Relaxed structures from a DFT study of Ta(NtBu)(NEt2)3 adsorbed on TiN(111), with a full layer of O in the places of the next N

They can include metastable forms and reference structures, such as a clean host or a free molecule. Learned potentials proposed many of the starting structures, and made any amorphous part.

A slab (C16H39N61O38TaTi76), relaxed in r2SCAN+rVV10 with the first 76 atoms held:
231
Lattice="13.0203 0 0 -6.5102 11.2759 0 0 0 33" pbc="T T F"
O 1.713 0.198 5
O 6.853 0.791 5
O 11.992 1.385 5
O 4.112 1.978 5
O 9.251 2.572 5
O 1.371 3.165 5
O 6.51 3.759 5
O -1.371 4.352 5
O 3.769 4.946 5
O 8.909 5.539 5
O 1.028 6.133 5
O 6.168 6.726 5
O -1.713 7.319 5
O 3.426 7.913 5
O -4.454 8.506 5
O 0.685 9.1 5
O 5.825 9.693 5
O -2.056 10.287 5
O 3.084 10.88 5
Ti 3.426 0.396 5.95
Ti 8.566 0.989 5.95
Ti 0.685 1.583 5.95
Ti 5.825 2.176 5.95
Ti 10.964 2.769 5.95
Ti 3.084 3.363 5.95
Ti 8.223 3.957 5.95
Ti 0.343 4.55 5.95
Ti 5.482 5.143 5.95
Ti -2.398 5.737 5.95
Ti 2.741 6.33 5.95
Ti 7.881 6.924 5.95
Ti 0 7.517 5.95
Ti 5.14 8.111 5.95
Ti -2.741 8.704 5.95
Ti 2.398 9.298 5.95
Ti -5.482 9.891 5.95
Ti -0.343 10.485 5.95
Ti 4.797 11.078 5.95
N 0 0 7.17
N 5.14 0.594 7.17
N 10.279 1.187 7.17
N 2.398 1.78 7.17
N 7.538 2.374 7.17
N -0.343 2.967 7.17
N 4.797 3.561 7.17
N 9.937 4.154 7.17
N 2.056 4.748 7.17
N 7.195 5.341 7.17
N -0.685 5.935 7.17
N 4.454 6.528 7.17
N -3.426 7.122 7.17
N 1.713 7.715 7.17
N 6.853 8.309 7.17
N -1.028 8.902 7.17
N 4.112 9.495 7.17
N -3.769 10.089 7.17
N 1.371 10.682 7.17
Ti 1.713 0.198 8.389
Ti 6.853 0.791 8.389
Ti 11.992 1.385 8.389
Ti 4.112 1.978 8.389
Ti 9.251 2.572 8.389
Ti 1.371 3.165 8.389
Ti 6.51 3.759 8.389
Ti -1.371 4.352 8.389
Ti 3.769 4.946 8.389
Ti 8.909 5.539 8.389
Ti 1.028 6.133 8.389
Ti 6.168 6.726 8.389
Ti -1.713 7.319 8.389
Ti 3.426 7.913 8.389
Ti -4.454 8.506 8.389
Ti 0.685 9.1 8.389
Ti 5.825 9.693 8.389
Ti -2.056 10.287 8.389
Ti 3.084 10.88 8.389
N 3.417 0.399 9.611
N 8.549 0.985 9.599
N 0.685 1.582 9.608
N 5.824 2.177 9.607
N 10.972 2.769 9.612
N 3.079 3.354 9.612
N 8.229 3.954 9.611
N 0.344 4.538 9.608
N 5.479 5.138 9.611
N -2.399 5.733 9.607
N 2.749 6.347 9.597
N 7.88 6.928 9.612
N -0.002 7.511 9.61
N 5.141 8.112 9.606
N -2.73 8.69 9.597
N 2.406 9.3 9.611
N -5.487 9.897 9.613
N -0.347 10.491 9.612
N 4.805 11.084 9.61
Ti 5.109 0.604 10.821
Ti 10.238 1.185 10.784
Ti 7.529 2.372 10.818
Ti 4.781 3.547 10.832
Ti 9.95 4.148 10.832
Ti 2.073 4.786 10.782
Ti 7.196 5.339 10.795
Ti -0.678 5.904 10.815
Ti 4.46 6.536 10.815
Ti -3.419 7.113 10.819
Ti 1.708 7.722 10.813
Ti 6.847 8.322 10.832
Ti -1.021 8.903 10.813
Ti 4.136 9.514 10.822
Ti -3.745 10.051 10.781
Ti 1.368 10.674 10.818
Ti 0.016 0.04 10.874
Ti 2.356 1.773 10.873
Ti -0.317 2.931 10.875
N 1.746 0.152 12.011
N 11.94 1.379 12.015
N 1.394 3.212 12.013
N 3.762 4.952 12.05
N 1.038 6.132 12.046
N 6.844 0.79 12.061
N 4.115 1.976 12.055
N 9.25 2.56 12.057
N 6.511 3.758 12.059
N -1.373 4.353 12.054
N 8.907 5.535 12.061
N 6.17 6.727 12.06
N -1.712 7.312 12.055
N 3.431 7.919 12.06
N -4.442 8.507 12.054
N 0.687 9.102 12.061
N 5.824 9.687 12.055
N -2.06 10.275 12.055
N 3.076 10.887 12.055
Ti 3.392 0.395 13.21
Ti 10.994 2.737 13.218
Ti 3.046 3.352 13.214
Ti 0.362 4.52 13.206
Ti -5.47 9.921 13.21
Ti 4.82 11.108 13.206
Ti 8.609 0.997 13.332
Ti 5.797 2.167 13.336
Ti 8.235 3.957 13.299
Ti 5.487 5.137 13.282
Ti -2.373 5.711 13.33
Ti 2.733 6.295 13.314
Ti 7.878 6.921 13.294
Ti -0.003 7.513 13.271
Ti 5.153 8.137 13.341
Ti -2.765 8.731 13.339
Ti 2.408 9.288 13.306
Ti -0.34 10.489 13.3
O 5.137 0.589 14.23
O 10.286 1.185 14.249
O 7.529 2.366 14.231
O 4.798 3.563 14.218
O 9.938 4.154 14.23
O 2.045 4.741 14.243
O 7.193 5.337 14.234
O -0.682 5.935 14.221
O 4.451 6.53 14.231
O -3.416 7.118 14.23
O 1.716 7.708 14.231
O 6.855 8.305 14.228
O -1.033 8.897 14.23
O 4.11 9.493 14.231
O -3.774 10.091 14.244
O 1.372 10.684 14.231
O 2.415 1.784 14.386
O -0.338 2.987 14.39
O 6.513 11.266 14.356
Ti 0.69 1.581 14.903
H 4.068 4.636 16.174
H 3.019 0.343 16.321
H 0.243 7.142 16.332
H 11.653 0.678 16.35
H 0.56 4.735 16.401
H 2.497 5.225 16.611
H 5.001 1.96 16.653
H -1.338 2.395 16.739
H -1.113 5.048 16.726
H -5.835 10.611 16.655
H 5.849 3.498 16.803
N 0.53 1.435 16.961
C 3.442 4.884 17.035
C 12.042 1.415 17.064
C -0.114 5.181 17.156
H 4.088 6.919 17.2
C 1.096 0.091 17.328
C 2.611 0.058 17.29
C 0.214 6.658 17.307
C 5.442 2.658 17.368
H -3.557 10.318 17.498
N 3.193 3.663 17.816
C 4.072 6.024 17.824
H 1.184 6.795 17.79
H 6.276 2.158 17.865
H -0.542 7.167 17.908
H 3.039 0.711 18.054
H 5.104 5.807 18.108
Ta 1.37 3.024 18.243
H -5.752 11.132 18.34
C 11.472 1.097 18.438
H 10.386 1.187 18.38
C 4.415 3.1 18.403
N 0.013 4.413 18.401
H -2.567 5.579 18.382
H 3.501 6.237 18.731
H 11.7 0.079 18.753
H 10.384 3.864 18.797
H 4.127 2.249 19.022
H 4.866 3.834 19.084
H 11.839 1.787 19.198
C -2.323 4.847 19.154
C -0.838 4.854 19.5
N 1.458 2.267 19.839
H -0.542 5.862 19.816
H -2.91 5.093 20.04
H -0.644 4.187 20.34
H -4.454 10.986 20.425
H 3.52 0.689 20.605
C 2.548 0.459 21.047
C 1.687 1.724 21.15
H -0.179 0.615 21.209
H 3.363 3.042 21.532
C 0.343 1.371 21.798
H -0.294 2.255 21.862
H 2.715 0.029 22.037
C 2.411 2.778 21.995
H 1.804 3.682 22.068
H 0.494 0.979 22.807
H 2.602 2.402 23.002

A slab (C16H39N61O38TaTi76), relaxed in r2SCAN+rVV10 with the first 76 atoms held:
231
Lattice="13.0203 0 0 -6.5102 11.2759 0 0 0 33" pbc="T T F"
O 1.713 0.198 5
O 6.853 0.791 5
O 11.992 1.385 5
O 4.112 1.978 5
O 9.251 2.572 5
O 1.371 3.165 5
O 6.51 3.759 5
O -1.371 4.352 5
O 3.769 4.946 5
O 8.909 5.539 5
O 1.028 6.133 5
O 6.168 6.726 5
O -1.713 7.319 5
O 3.426 7.913 5
O -4.454 8.506 5
O 0.685 9.1 5
O 5.825 9.693 5
O -2.056 10.287 5
O 3.084 10.88 5
Ti 3.426 0.396 5.95
Ti 8.566 0.989 5.95
Ti 0.685 1.583 5.95
Ti 5.825 2.176 5.95
Ti 10.964 2.769 5.95
Ti 3.084 3.363 5.95
Ti 8.223 3.957 5.95
Ti 0.343 4.55 5.95
Ti 5.482 5.143 5.95
Ti -2.398 5.737 5.95
Ti 2.741 6.33 5.95
Ti 7.881 6.924 5.95
Ti 0 7.517 5.95
Ti 5.14 8.111 5.95
Ti -2.741 8.704 5.95
Ti 2.398 9.298 5.95
Ti -5.482 9.891 5.95
Ti -0.343 10.485 5.95
Ti 4.797 11.078 5.95
N 0 0 7.17
N 5.14 0.594 7.17
N 10.279 1.187 7.17
N 2.398 1.78 7.17
N 7.538 2.374 7.17
N -0.343 2.967 7.17
N 4.797 3.561 7.17
N 9.937 4.154 7.17
N 2.056 4.748 7.17
N 7.195 5.341 7.17
N -0.685 5.935 7.17
N 4.454 6.528 7.17
N -3.426 7.122 7.17
N 1.713 7.715 7.17
N 6.853 8.309 7.17
N -1.028 8.902 7.17
N 4.112 9.495 7.17
N -3.769 10.089 7.17
N 1.371 10.682 7.17
Ti 1.713 0.198 8.389
Ti 6.853 0.791 8.389
Ti 11.992 1.385 8.389
Ti 4.112 1.978 8.389
Ti 9.251 2.572 8.389
Ti 1.371 3.165 8.389
Ti 6.51 3.759 8.389
Ti -1.371 4.352 8.389
Ti 3.769 4.946 8.389
Ti 8.909 5.539 8.389
Ti 1.028 6.133 8.389
Ti 6.168 6.726 8.389
Ti -1.713 7.319 8.389
Ti 3.426 7.913 8.389
Ti -4.454 8.506 8.389
Ti 0.685 9.1 8.389
Ti 5.825 9.693 8.389
Ti -2.056 10.287 8.389
Ti 3.084 10.88 8.389
N 3.417 0.399 9.61
N 8.549 0.985 9.597
N 0.684 1.581 9.608
N 5.824 2.176 9.606
N 10.973 2.769 9.611
N 3.079 3.355 9.612
N 8.228 3.955 9.611
N 0.343 4.541 9.609
N 5.479 5.139 9.61
N -2.398 5.734 9.608
N 2.748 6.348 9.596
N 7.88 6.929 9.612
N -0.001 7.511 9.612
N 5.142 8.112 9.607
N -2.729 8.69 9.599
N 2.407 9.299 9.611
N -5.486 9.899 9.613
N -0.347 10.49 9.612
N 4.806 11.085 9.609
Ti 5.111 0.603 10.823
Ti 10.238 1.184 10.784
Ti 7.53 2.372 10.816
Ti 4.785 3.547 10.828
Ti 9.95 4.149 10.831
Ti 2.072 4.787 10.779
Ti 7.194 5.343 10.795
Ti -0.679 5.908 10.818
Ti 4.459 6.535 10.815
Ti -3.418 7.113 10.819
Ti 1.711 7.722 10.818
Ti 6.851 8.326 10.831
Ti -1.02 8.903 10.818
Ti 4.137 9.517 10.821
Ti -3.745 10.052 10.782
Ti 1.368 10.673 10.814
Ti 0.016 0.038 10.88
Ti 2.356 1.774 10.87
Ti -0.314 2.934 10.872
N 1.745 0.151 12.014
N 11.941 1.377 12.015
N 1.393 3.216 12.007
N 6.843 0.79 12.059
N 4.118 1.976 12.052
N 9.248 2.563 12.05
N 6.508 3.759 12.059
N -1.372 4.356 12.054
N 3.763 4.956 12.051
N 8.909 5.536 12.06
N 1.039 6.133 12.055
N 6.171 6.723 12.057
N -1.71 7.312 12.062
N 3.43 7.916 12.057
N -4.443 8.51 12.056
N 0.685 9.1 12.064
N 5.827 9.692 12.055
N -2.06 10.274 12.056
N 3.08 10.886 12.052
Ti 3.393 0.391 13.207
Ti 10.989 2.735 13.209
Ti 3.046 3.355 13.196
Ti 0.365 4.521 13.209
Ti -5.472 9.921 13.221
Ti 4.818 11.108 13.216
Ti 8.606 0.999 13.308
Ti 5.796 2.168 13.343
Ti 8.234 3.956 13.292
Ti 5.484 5.134 13.296
Ti -2.373 5.713 13.34
Ti 2.733 6.293 13.336
Ti 7.876 6.921 13.293
Ti -0.005 7.512 13.296
Ti 5.149 8.137 13.308
Ti -2.766 8.732 13.336
Ti 2.409 9.293 13.295
Ti -0.336 10.489 13.3
O 5.138 0.593 14.231
O 10.286 1.191 14.24
O 7.528 2.366 14.226
O 4.796 3.559 14.225
O 9.938 4.152 14.228
O 2.055 4.737 14.247
O 7.193 5.341 14.234
O -0.683 5.931 14.231
O 4.455 6.531 14.228
O -3.421 7.118 14.23
O 1.72 7.711 14.233
O 6.855 8.302 14.22
O -1.033 8.9 14.232
O 4.113 9.489 14.228
O 1.375 10.688 14.234
O 2.4 1.783 14.337
O -3.775 10.096 14.255
O -0.348 2.968 14.354
O 6.498 11.25 14.419
Ti 0.69 1.587 14.897
H 9.477 0.058 16.138
H 3.556 2.428 16.243
H -1.109 3.629 16.432
H 5.698 7.36 16.354
H 6.204 9.758 16.36
H 4.268 10.268 16.541
H 1.445 3.739 16.589
H 2.322 0.186 16.651
H 9.455 2.843 16.653
H 8.149 1.673 16.816
H 7.612 8.873 16.842
N 0.87 1.712 16.932
C 3.476 10.877 16.987
H 2.21 9.149 17.083
C 3.44 1.946 17.211
C 6.601 9.135 17.175
C 2.201 1.067 17.293
C 0.835 3.169 17.302
C 5.751 7.881 17.309
H 4.311 1.304 17.358
C 8.814 2.333 17.375
C -0.565 3.746 17.368
H -0.497 4.816 17.572
H 4.736 8.127 17.627
C 2.513 9.969 17.738
N 10.606 0.651 17.806
H 8.193 3.08 17.872
H 3.451 2.708 17.989
H 6.18 7.19 18.038
H 1.607 10.498 18.037
Ta 12.53 0.512 18.194
H -1.141 3.292 18.176
H 2.121 0.69 18.323
H 1.311 3.263 18.282
C 9.642 1.575 18.406
N 6.67 9.95 18.397
H -4.281 8.019 18.568
H 2.982 9.55 18.632
H 10.199 2.279 19.027
H -3.695 9.627 19.003
H 8.978 1.024 19.085
C -4.336 8.803 19.325
C 7.256 9.281 19.555
N -0.232 1.258 19.775
H 6.629 8.429 19.849
H 0.075 3.884 20.327
H -3.927 8.396 20.252
H 7.231 9.992 20.38
H 2.022 2.318 20.752
H -1.57 3.388 20.757
C -0.519 3.314 21.044
C -0.071 1.848 21.074
H 1.745 0.734 21.491
C 1.408 1.772 21.472
H 11.043 1.105 21.784
H -0.399 3.77 22.029
H 12.403 0.023 22.111
C 12.093 1.069 22.079
H 1.567 2.208 22.462
H -0.829 1.494 23.08

A slab (C16H39N61O38TaTi76), relaxed in r2SCAN+rVV10 with the first 76 atoms held:
231
Lattice="13.0203 0 0 -6.5102 11.2759 0 0 0 33" pbc="T T F"
O 1.713 0.198 5
O 6.853 0.791 5
O 11.992 1.385 5
O 4.112 1.978 5
O 9.251 2.572 5
O 1.371 3.165 5
O 6.51 3.759 5
O -1.371 4.352 5
O 3.769 4.946 5
O 8.909 5.539 5
O 1.028 6.133 5
O 6.168 6.726 5
O -1.713 7.319 5
O 3.426 7.913 5
O -4.454 8.506 5
O 0.685 9.1 5
O 5.825 9.693 5
O -2.056 10.287 5
O 3.084 10.88 5
Ti 3.426 0.396 5.95
Ti 8.566 0.989 5.95
Ti 0.685 1.583 5.95
Ti 5.825 2.176 5.95
Ti 10.964 2.769 5.95
Ti 3.084 3.363 5.95
Ti 8.223 3.957 5.95
Ti 0.343 4.55 5.95
Ti 5.482 5.143 5.95
Ti -2.398 5.737 5.95
Ti 2.741 6.33 5.95
Ti 7.881 6.924 5.95
Ti 0 7.517 5.95
Ti 5.14 8.111 5.95
Ti -2.741 8.704 5.95
Ti 2.398 9.298 5.95
Ti -5.482 9.891 5.95
Ti -0.343 10.485 5.95
Ti 4.797 11.078 5.95
N 0 0 7.17
N 5.14 0.594 7.17
N 10.279 1.187 7.17
N 2.398 1.78 7.17
N 7.538 2.374 7.17
N -0.343 2.967 7.17
N 4.797 3.561 7.17
N 9.937 4.154 7.17
N 2.056 4.748 7.17
N 7.195 5.341 7.17
N -0.685 5.935 7.17
N 4.454 6.528 7.17
N -3.426 7.122 7.17
N 1.713 7.715 7.17
N 6.853 8.309 7.17
N -1.028 8.902 7.17
N 4.112 9.495 7.17
N -3.769 10.089 7.17
N 1.371 10.682 7.17
Ti 1.713 0.198 8.389
Ti 6.853 0.791 8.389
Ti 11.992 1.385 8.389
Ti 4.112 1.978 8.389
Ti 9.251 2.572 8.389
Ti 1.371 3.165 8.389
Ti 6.51 3.759 8.389
Ti -1.371 4.352 8.389
Ti 3.769 4.946 8.389
Ti 8.909 5.539 8.389
Ti 1.028 6.133 8.389
Ti 6.168 6.726 8.389
Ti -1.713 7.319 8.389
Ti 3.426 7.913 8.389
Ti -4.454 8.506 8.389
Ti 0.685 9.1 8.389
Ti 5.825 9.693 8.389
Ti -2.056 10.287 8.389
Ti 3.084 10.88 8.389
N 3.427 0.395 9.608
N 8.566 0.989 9.607
N 0.685 1.581 9.607
N 5.824 2.175 9.606
N 10.965 2.769 9.606
N 3.084 3.362 9.607
N 8.223 3.956 9.607
N 0.343 4.549 9.607
N 5.483 5.143 9.607
N -2.398 5.736 9.607
N 2.741 6.33 9.607
N 7.88 6.924 9.607
N 0 7.518 9.607
N 5.14 8.11 9.607
N -2.741 8.704 9.607
N 2.398 9.296 9.607
N -5.481 9.889 9.607
N -0.343 10.483 9.608
N 4.798 11.077 9.607
Ti 5.141 0.592 10.817
Ti 10.279 1.186 10.812
Ti 2.397 1.78 10.814
Ti 7.535 2.372 10.811
Ti -0.343 2.966 10.814
Ti 4.797 3.559 10.814
Ti 9.937 4.152 10.814
Ti 2.057 4.746 10.814
Ti 7.197 5.341 10.814
Ti -0.684 5.935 10.812
Ti 4.455 6.526 10.813
Ti -3.426 7.12 10.813
Ti 1.713 7.713 10.815
Ti 6.852 8.308 10.815
Ti -1.029 8.901 10.817
Ti 4.111 9.495 10.816
Ti -3.768 10.089 10.816
Ti 1.373 10.681 10.815
Ti -6.507 11.272 10.813
N 1.714 0.195 12.057
N 6.851 0.789 12.056
N 11.992 1.384 12.054
N 4.113 1.976 12.056
N 9.253 2.571 12.053
N 1.372 3.162 12.054
N 6.51 3.756 12.055
N -1.37 4.348 12.054
N 3.771 4.945 12.055
N 8.908 5.537 12.054
N 1.029 6.131 12.055
N 6.168 6.724 12.057
N -1.712 7.319 12.055
N 3.427 7.91 12.056
N -4.454 8.505 12.057
N 0.686 9.098 12.058
N 5.827 9.69 12.056
N -2.055 10.285 12.059
N 3.084 10.876 12.054
Ti 3.43 0.39 13.294
Ti 8.567 0.983 13.277
Ti 0.69 1.576 13.291
Ti 5.83 2.171 13.301
Ti 10.969 2.766 13.311
Ti 3.088 3.359 13.292
Ti 8.226 3.95 13.292
Ti 0.348 4.546 13.285
Ti 5.485 5.139 13.297
Ti -2.394 5.734 13.28
Ti 2.745 6.326 13.295
Ti 7.886 6.918 13.299
Ti 0.004 7.511 13.3
Ti 5.144 8.107 13.298
Ti -2.736 8.701 13.3
Ti 2.401 9.295 13.299
Ti -5.48 9.889 13.301
Ti -0.339 10.481 13.3
Ti 4.8 11.072 13.282
O 5.141 0.593 14.232
O 10.281 1.189 14.219
O 2.398 1.782 14.23
O 7.536 2.373 14.226
O -0.345 2.961 14.225
O 4.797 3.557 14.229
O 9.938 4.149 14.229
O 2.058 4.745 14.226
O 7.196 5.337 14.226
O -0.683 5.929 14.225
O 4.455 6.525 14.229
O -3.426 7.12 14.222
O 1.714 7.712 14.231
O 6.854 8.305 14.23
O -1.027 8.898 14.231
O 4.112 9.491 14.226
O -3.769 10.085 14.232
O 1.374 10.681 14.234
O 6.509 11.274 14.23
H 8.986 1.604 16.268
H 8.984 5.398 16.304
H 11.245 0.147 16.409
H 1.231 3.581 16.403
H -1.702 6.471 16.398
H -0.176 4.621 16.546
H 1.729 1.502 16.62
H 3.114 10.758 16.606
H 8.292 6.924 16.876
H 1.893 5.873 17.046
H -2.431 7.97 16.99
H 0.281 0.62 17.105
H 8.626 3.109 17.089
C 0.616 4.136 17.12
C 4.061 10.94 17.116
H 6.686 1.603 17.177
C 8.718 5.969 17.194
C 8.789 2.044 17.252
C -2.018 7.005 17.294
H 4.481 9.97 17.39
C 1.198 1.082 17.475
H 7.958 5.414 17.748
C 7.533 1.41 17.838
C 1.468 5.204 17.798
H 1.831 0.302 17.905
H 7.629 0.327 17.939
H -1.138 7.182 17.917
N 9.975 1.905 18.086
N -0.001 3.207 18.058
C -3.061 6.189 18.065
C 10.388 0.529 18.356
H 2.294 4.767 18.363
N -2.503 4.909 18.416
C 0.886 2.147 18.524
H 0.856 5.795 18.482
H 7.31 1.83 18.822
Ta -1.848 3.32 18.84
H 11.345 0.56 18.899
H 1.823 2.584 18.895
H 9.677 0.043 19.04
H -3.89 7.912 19.089
C -3.457 6.942 19.34
H 0.428 1.664 19.398
H 8.826 6.369 19.907
H -2.581 7.107 19.972
N -1.797 3.249 20.845
H 11.921 1.269 20.867
H -0.236 5.505 21.005
H 9.47 1.178 21.276
H -2.654 5.09 21.327
C 11.451 1.99 21.545
C -1.928 4.392 21.745
C -0.598 5.108 21.956
C 10.166 1.375 22.093
H 0.159 4.426 22.347
H -0.847 2.145 22.358
H 10.375 0.437 22.611
H -2.324 4.056 22.712
H -0.708 5.937 22.659
H 9.675 2.049 22.796

A slab (C16H39N61O38TaTi76), relaxed in rev-vdW-DF2 with the first 76 atoms held:
231
Lattice="13.0385 0 0 -6.5193 11.2917 0 0 0 33.0462" pbc="T T F"
O 1.715 0.198 5.007
O 6.863 0.792 5.007
O 12.009 1.387 5.007
O 4.118 1.981 5.007
O 9.264 2.576 5.007
O 1.373 3.169 5.007
O 6.519 3.764 5.007
O -1.373 4.358 5.007
O 3.774 4.953 5.007
O 8.921 5.547 5.007
O 1.029 6.142 5.007
O 6.177 6.735 5.007
O -1.715 7.329 5.007
O 3.431 7.924 5.007
O -4.46 8.518 5.007
O 0.686 9.113 5.007
O 5.833 9.707 5.007
O -2.059 10.301 5.007
O 3.088 10.895 5.007
Ti 3.431 0.397 5.958
Ti 8.578 0.99 5.958
Ti 0.686 1.585 5.958
Ti 5.833 2.179 5.958
Ti 10.979 2.773 5.958
Ti 3.088 3.368 5.958
Ti 8.234 3.962 5.958
Ti 0.344 4.556 5.958
Ti 5.49 5.15 5.958
Ti -2.401 5.745 5.958
Ti 2.745 6.339 5.958
Ti 7.892 6.934 5.958
Ti 0 7.527 5.958
Ti 5.147 8.122 5.958
Ti -2.745 8.716 5.958
Ti 2.401 9.311 5.958
Ti -5.49 9.905 5.958
Ti -0.344 10.5 5.958
Ti 4.804 11.094 5.958
N 0 0 7.18
N 5.147 0.595 7.18
N 10.293 1.189 7.18
N 2.401 1.782 7.18
N 7.549 2.377 7.18
N -0.344 2.971 7.18
N 4.804 3.566 7.18
N 9.951 4.16 7.18
N 2.059 4.755 7.18
N 7.205 5.348 7.18
N -0.686 5.943 7.18
N 4.46 6.537 7.18
N -3.431 7.132 7.18
N 1.715 7.726 7.18
N 6.863 8.321 7.18
N -1.029 8.915 7.18
N 4.118 9.508 7.18
N -3.774 10.103 7.18
N 1.373 10.697 7.18
Ti 1.715 0.198 8.401
Ti 6.863 0.792 8.401
Ti 12.009 1.387 8.401
Ti 4.118 1.981 8.401
Ti 9.264 2.576 8.401
Ti 1.373 3.169 8.401
Ti 6.519 3.764 8.401
Ti -1.373 4.358 8.401
Ti 3.774 4.953 8.401
Ti 8.921 5.547 8.401
Ti 1.029 6.142 8.401
Ti 6.177 6.735 8.401
Ti -1.715 7.329 8.401
Ti 3.431 7.924 8.401
Ti -4.46 8.518 8.401
Ti 0.686 9.113 8.401
Ti 5.833 9.707 8.401
Ti -2.059 10.301 8.401
Ti 3.088 10.895 8.401
N 3.422 0.4 9.623
N 8.561 0.987 9.612
N 0.686 1.584 9.621
N 5.832 2.18 9.621
N 10.988 2.773 9.624
N 3.083 3.36 9.624
N 8.24 3.96 9.624
N 0.344 4.545 9.621
N 5.487 5.146 9.624
N -2.402 5.742 9.621
N 2.753 6.356 9.61
N 7.89 6.938 9.625
N -0.002 7.522 9.623
N 5.148 8.123 9.62
N -2.734 8.702 9.61
N 2.409 9.312 9.624
N -5.494 9.911 9.625
N -0.347 10.505 9.625
N 4.812 11.099 9.623
Ti 5.12 0.603 10.836
Ti 10.255 1.186 10.8
Ti 7.541 2.376 10.834
Ti 4.789 3.554 10.845
Ti 9.963 4.154 10.845
Ti 2.075 4.791 10.798
Ti 7.206 5.347 10.814
Ti -0.68 5.917 10.832
Ti 4.466 6.545 10.832
Ti -3.424 7.124 10.836
Ti 1.712 7.731 10.828
Ti 6.858 8.332 10.846
Ti -1.023 8.916 10.828
Ti 4.139 9.525 10.837
Ti -3.751 10.068 10.797
Ti 1.37 10.691 10.834
Ti 0.015 0.037 10.885
Ti 2.363 1.777 10.886
Ti -0.32 2.938 10.886
N 1.746 0.157 12.029
N 11.962 1.382 12.033
N 1.393 3.212 12.031
N 6.855 0.791 12.076
N 4.12 1.98 12.069
N 9.263 2.565 12.071
N 6.52 3.763 12.073
N -1.374 4.359 12.068
N 3.768 4.957 12.064
N 8.921 5.543 12.076
N 1.039 6.14 12.061
N 6.178 6.737 12.075
N -1.715 7.324 12.071
N 3.435 7.93 12.076
N -4.45 8.519 12.068
N 0.688 9.115 12.075
N 5.833 9.701 12.07
N -2.062 10.292 12.069
N 3.082 10.902 12.07
Ti 3.396 0.395 13.23
Ti 11.006 2.74 13.234
Ti 3.05 3.359 13.234
Ti 0.366 4.528 13.224
Ti -5.475 9.934 13.229
Ti 4.823 11.126 13.223
Ti 8.615 0.997 13.345
Ti 5.805 2.172 13.346
Ti 8.246 3.963 13.318
Ti 5.493 5.144 13.3
Ti -2.378 5.719 13.347
Ti 2.738 6.307 13.327
Ti 7.888 6.932 13.314
Ti -0.004 7.521 13.289
Ti -2.765 8.739 13.349
Ti 2.414 9.301 13.324
Ti -0.343 10.505 13.322
Ti 5.161 8.147 13.356
O 4.804 3.567 14.246
O -0.683 5.942 14.249
O 5.144 0.59 14.257
O 10.301 1.187 14.272
O 7.542 2.371 14.258
O 9.954 4.158 14.258
O 2.048 4.748 14.27
O 7.204 5.345 14.262
O 4.457 6.539 14.258
O -3.421 7.128 14.257
O 1.717 7.719 14.258
O 6.865 8.319 14.256
O -1.032 8.91 14.257
O 4.117 9.508 14.258
O -3.779 10.106 14.267
O 1.373 10.698 14.258
O 2.419 1.786 14.418
O -0.337 2.99 14.415
O -6.516 11.286 14.385
Ti 0.689 1.585 14.951
H 11.58 0.791 16.35
H 4.139 4.534 16.251
H 2.899 0.174 16.358
H 0.282 7.207 16.399
H 0.55 4.783 16.473
H 2.551 5.145 16.641
H 4.973 1.806 16.731
H -1.355 2.498 16.81
H -6.02 10.613 16.753
H 5.877 3.327 16.877
H -1.117 5.146 16.851
N 0.472 1.44 17.025
C 11.996 1.485 17.103
C 3.489 4.8 17.099
H 4.174 6.836 17.245
C -0.092 5.251 17.252
C 0.974 0.072 17.411
C 5.434 2.5 17.449
C 0.278 6.726 17.385
C -4.03 11.243 17.352
H -3.74 10.21 17.595
H 1.277 6.843 17.832
N 3.209 3.586 17.89
C 4.113 5.948 17.892
H 6.255 1.972 17.959
H -0.446 7.262 18.015
H 2.971 0.614 18.087
H 5.134 5.715 18.227
Ta 1.351 3.019 18.316
H 10.3 1.301 18.393
H -5.881 11.161 18.44
C 11.386 1.135 18.458
C 4.416 2.984 18.482
N 0.05 4.476 18.498
H -2.528 5.666 18.561
H 11.541 0.081 18.726
H 3.505 6.195 18.777
H 4.097 2.14 19.109
H 10.433 3.957 19.053
H 4.894 3.711 19.166
H 11.789 1.766 19.263
C -2.254 4.955 19.354
C -0.75 4.948 19.629
N 1.416 2.257 19.923
H -0.425 5.965 19.917
H -2.797 5.25 20.265
H -0.526 4.29 20.479
H -4.633 10.957 20.548
H 3.41 0.582 20.691
C 2.427 0.408 21.153
C 1.627 1.72 21.244
H -0.303 0.702 21.328
H 3.382 2.962 21.604
C 0.267 1.442 21.909
H -0.328 2.365 21.972
C 2.411 2.752 22.074
H 1.848 3.695 22.137
H -3.931 11.276 22.156
H 0.407 1.049 22.927
H 2.587 2.378 23.095
